Relaxed structures: F-43m BP(110) on Pnma CaTiO3(001)

3 cells of BP(110) on 1 of CaTiO3(001), with [1-1-2] along [100]; the film is strained by −1.8% and −2.8% in the plane and +0.8% along its normal. The learned potential PET-MAD placed the film on the substrate, for up to three pairs of terminations. DFT then relaxed up to 6 Å on each side of the interface, with the rest of the substrate held and the rest of the film rigid, and the same atoms of each slab alone.

The strained slab of F-43m BP(110) alone (42 B and 42 P atoms), relaxed in r2SCAN+rVV10:
84
Lattice="5.4441 0 0 0 7.62 0 0 0 34.56" pbc="T T F"
P 2.783 1.604 6.6
P 4.598 4.143 6.6
P 0.969 6.684 6.6
B 4.466 2.324 7.107
B 0.838 4.864 7.106
B 2.653 7.404 7.106
P 0.146 1.528 8.402
B 1.958 2.156 8.385
P 1.961 4.068 8.402
B 3.773 4.697 8.385
P 3.775 6.608 8.403
B 0.143 7.237 8.385
P 2.857 1.534 10.007
B 4.681 2.157 10.033
P 4.672 4.074 10.007
B 1.052 4.696 10.032
P 1.043 6.613 10.007
B 2.866 7.237 10.033
P 0.139 1.53 11.635
B 1.962 2.154 11.63
P 1.954 4.07 11.635
B 3.777 4.694 11.63
P 3.769 6.61 11.635
B 0.148 7.234 11.629
P 2.859 1.531 13.244
B 4.683 2.153 13.244
P 4.674 4.071 13.244
B 1.054 4.693 13.244
P 1.044 6.611 13.244
B 2.868 7.233 13.244
P 0.137 1.531 14.857
B 1.961 2.153 14.858
P 1.952 4.071 14.857
B 3.776 4.693 14.858
P 3.766 6.611 14.857
B 0.146 7.233 14.858
P 2.859 1.531 16.471
B 4.683 2.153 16.472
P 4.674 4.071 16.471
B 1.054 4.693 16.472
P 1.044 6.611 16.471
B 2.868 7.233 16.472
P 0.137 1.531 18.085
B 1.961 2.153 18.085
P 1.952 4.071 18.085
B 3.776 4.693 18.085
P 3.766 6.611 18.085
B 0.146 7.233 18.085
P 2.859 1.531 19.698
B 4.683 2.153 19.699
P 4.674 4.071 19.698
B 1.054 4.693 19.699
P 1.044 6.611 19.698
B 2.868 7.233 19.699
P 0.137 1.531 21.312
B 1.961 2.153 21.312
P 1.952 4.071 21.312
B 3.776 4.693 21.312
P 3.766 6.611 21.312
B 0.146 7.233 21.312
P 2.859 1.531 22.925
B 4.683 2.153 22.926
P 4.674 4.071 22.925
B 1.054 4.693 22.926
P 1.044 6.611 22.925
B 2.868 7.233 22.926
P 0.134 1.534 24.545
B 1.96 2.154 24.526
P 1.948 4.074 24.545
B 3.775 4.694 24.526
P 3.763 6.614 24.545
B 0.145 7.234 24.526
P 2.871 1.525 26.149
P 4.686 4.065 26.149
P 1.056 6.605 26.149
B 4.683 2.154 26.181
B 1.054 4.694 26.181
B 2.869 7.234 26.181
B 1.754 2.311 27.449
B 3.569 4.851 27.449
B 5.384 7.391 27.449
P 0.078 1.588 27.947
P 1.893 4.128 27.947
P 3.707 6.668 27.947
